Relaxed structures: Ti2Ag3

Films of Ti2Ag3 with (100) faces were cut to different thicknesses. Each has the bulk's composition, and bare surfaces. The in-plane lattice was held at the bulk's, and all atoms relaxed.

The (100) surface of Ti2Ag3 (P4/nmm), 5.0 Å film, spin-polarized, relaxed in r2SCAN (doubtful):
15
Lattice="3.3376 0 0 0 15.1739 0 0 0 16.3285" pbc="T T F"
Ag 0 2.132 6.348
Ag 0 8.496 6.349
Ag 0 11.302 6.373
Ti 0 14.399 6.768
Ti 0 5.375 6.874
Ti 1.669 0.799 8.164
Ag 1.669 3.56 8.164
Ag 1.669 7.168 8.164
Ti 1.669 9.913 8.164
Ag 1.669 12.697 8.164
Ti 0 5.375 9.454
Ti 0 14.399 9.561
Ag 0 2.132 9.981
Ag 0 8.496 9.98
Ag 0 11.302 9.955

The (100) surface of Ti2Ag3 (P4/nmm), 5.0 Å film, spin-polarized, relaxed in PBEsol:
15
Lattice="3.3286 0 0 0 14.8333 0 0 0 16.3285" pbc="T T F"
Ag 0 2.087 6.413
Ag 0 8.304 6.397
Ag 0 11.078 6.414
Ti 0 14.06 6.725
Ti 0 5.243 6.893
Ti 1.664 0.73 8.164
Ag 1.664 3.492 8.164
Ag 1.664 6.984 8.164
Ti 1.664 9.702 8.164
Ag 1.664 12.455 8.164
Ti 0 5.243 9.436
Ti 0 14.06 9.604
Ag 0 2.087 9.916
Ag 0 8.304 9.932
Ag 0 11.078 9.914

The (100) surface of Ti2Ag3 (P4/nmm), 6.7 Å film, spin-polarized, relaxed in r2SCAN:
20
Lattice="3.3376 0 0 0 15.1739 0 0 0 17.9928" pbc="T T F"
Ag 0 2.2 6.379
Ag 0 8.491 6.442
Ag 0 11.265 6.482
Ti 0 5.351 6.636
Ti 0 14.531 6.669
Ag 1.669 3.688 8.07
Ag 1.669 6.969 8.065
Ag 1.669 12.839 8.075
Ti 1.669 0.797 8.187
Ti 1.669 9.882 8.32
Ti 0 5.292 9.673
Ti 0 14.377 9.806
Ag 0 2.335 9.917
Ag 0 8.205 9.928
Ag 0 11.485 9.923
Ti 1.669 0.643 11.324
Ti 1.669 9.823 11.357
Ag 1.669 3.909 11.51
Ag 1.669 6.683 11.551
Ag 1.669 12.974 11.613

The (100) surface of Ti2Ag3 (P4/nmm), 6.7 Å film, spin-polarized, relaxed in PBEsol:
20
Lattice="3.3286 0 0 0 14.8333 0 0 0 17.9928" pbc="T T F"
Ag 0 2.116 6.437
Ag 0 8.291 6.481
Ag 0 11.04 6.523
Ti 0 5.229 6.699
Ti 0 14.103 6.712
Ag 1.664 3.629 8.059
Ag 1.664 6.798 8.084
Ag 1.664 12.535 8.122
Ti 1.664 0.782 8.206
Ti 1.664 9.654 8.3
Ti 0 5.18 9.693
Ti 0 14.052 9.787
Ag 0 2.298 9.871
Ag 0 8.035 9.909
Ag 0 11.204 9.933
Ti 1.664 0.731 11.281
Ti 1.664 9.605 11.294
Ag 1.664 3.793 11.47
Ag 1.664 6.542 11.512
Ag 1.664 12.717 11.556

The (100) surface of Ti2Ag3 (P4/nmm), 8.3 Å film, spin-polarized, relaxed in r2SCAN:
25
Lattice="3.3376 0 0 0 15.1739 0 0 0 19.6571" pbc="T T F"
Ag 0 8.398 6.331
Ti 0 5.337 6.449
Ag 0 11.246 6.383
Ag 0 2.236 6.54
Ti 0 14.529 6.736
Ag 1.669 3.879 8.127
Ag 1.669 6.904 8.052
Ti 1.669 9.816 8.087
Ag 1.669 12.765 8.085
Ti 1.669 0.762 8.27
Ag 0 2.385 9.829
Ti 0 5.408 9.829
Ag 0 8.34 9.829
Ag 0 11.265 9.829
Ti 0 14.275 9.829
Ti 1.669 0.762 11.388
Ag 1.669 3.879 11.53
Ag 1.669 6.904 11.605
Ti 1.669 9.816 11.57
Ag 1.669 12.765 11.572
Ti 0 14.529 12.921
Ag 0 2.236 13.117
Ti 0 5.337 13.209
Ag 0 8.398 13.326
Ag 0 11.246 13.274

The (100) surface of Ti2Ag3 (P4/nmm), 8.3 Å film, spin-polarized, relaxed in PBEsol (doubtful):
25
Lattice="3.3286 0 0 0 14.8333 0 0 0 19.6571" pbc="T T F"
Ag 0 8.197 6.374
Ag 0 11.044 6.396
Ag 0 2.173 6.581
Ti 0 5.243 6.625
Ti 0 14.123 6.728
Ag 1.664 6.783 8.109
Ti 1.664 9.623 8.051
Ag 1.664 12.484 8.102
Ti 1.664 0.737 8.249
Ag 1.664 3.758 8.167
Ag 0 2.274 9.829
Ti 0 5.285 9.829
Ag 0 8.211 9.829
Ag 0 11.018 9.829
Ti 0 13.955 9.829
Ti 1.664 0.737 11.408
Ag 1.664 3.758 11.49
Ag 1.664 6.783 11.548
Ti 1.664 9.623 11.606
Ag 1.664 12.484 11.555
Ti 0 14.123 12.929
Ti 0 5.243 13.033
Ag 0 2.173 13.076
Ag 0 8.197 13.283
Ag 0 11.044 13.261

The (100) surface of Ti2Ag3 (P4/nmm), 10.0 Å film, spin-polarized, relaxed in r2SCAN:
30
Lattice="3.3376 0 0 0 15.1739 0 0 0 21.3214" pbc="T T F"
Ag 0 2.079 6.413
Ag 0 8.524 6.36
Ag 0 11.349 6.44
Ti 0 5.444 6.674
Ti 0 14.397 6.75
Ag 1.669 3.678 7.993
Ag 1.669 7.102 8.119
Ti 1.669 0.711 8.206
Ti 1.669 9.913 8.156
Ag 1.669 12.768 8.227
Ti 0 5.333 9.532
Ag 0 2.306 9.795
Ti 0 14.348 9.879
Ag 0 8.447 9.955
Ag 0 11.269 9.981
Ag 1.669 3.905 11.341
Ti 1.669 0.826 11.443
Ag 1.669 6.727 11.366
Ag 1.669 12.868 11.527
Ti 1.669 9.841 11.789
Ag 0 2.406 13.095
Ti 0 14.463 13.115
Ti 0 5.261 13.166
Ag 0 8.072 13.203
Ag 0 11.496 13.328
Ti 1.669 0.777 14.572
Ti 1.669 9.73 14.648
Ag 1.669 3.825 14.881
Ag 1.669 13.095 14.909
Ag 1.669 6.65 14.961

The (100) surface of Ti2Ag3 (P4/nmm), 10.0 Å film, spin-polarized, relaxed in PBEsol:
30
Lattice="3.3286 0 0 0 14.8333 0 0 0 21.3214" pbc="T T F"
Ag 0 8.303 6.394
Ag 0 2.036 6.468
Ag 0 11.102 6.481
Ti 0 5.288 6.735
Ti 0 14.037 6.76
Ag 1.664 3.605 8.04
Ag 1.664 6.902 8.113
Ti 1.664 9.669 8.132
Ti 1.664 0.725 8.246
Ag 1.664 12.487 8.229
Ti 0 5.233 9.58
Ag 0 2.265 9.825
Ag 0 8.228 9.911
Ag 0 11.001 9.94
Ti 0 14.016 9.864
Ag 1.664 3.833 11.381
Ag 1.664 6.605 11.411
Ti 1.664 0.817 11.457
Ag 1.664 12.568 11.496
Ti 1.664 9.601 11.741
Ag 0 2.347 13.092
Ti 0 14.108 13.076
Ti 0 5.164 13.189
Ag 0 7.932 13.209
Ag 0 11.228 13.281
Ti 1.664 0.796 14.561
Ti 1.664 9.545 14.586
Ag 1.664 3.731 14.841
Ag 1.664 6.531 14.927
Ag 1.664 12.797 14.853
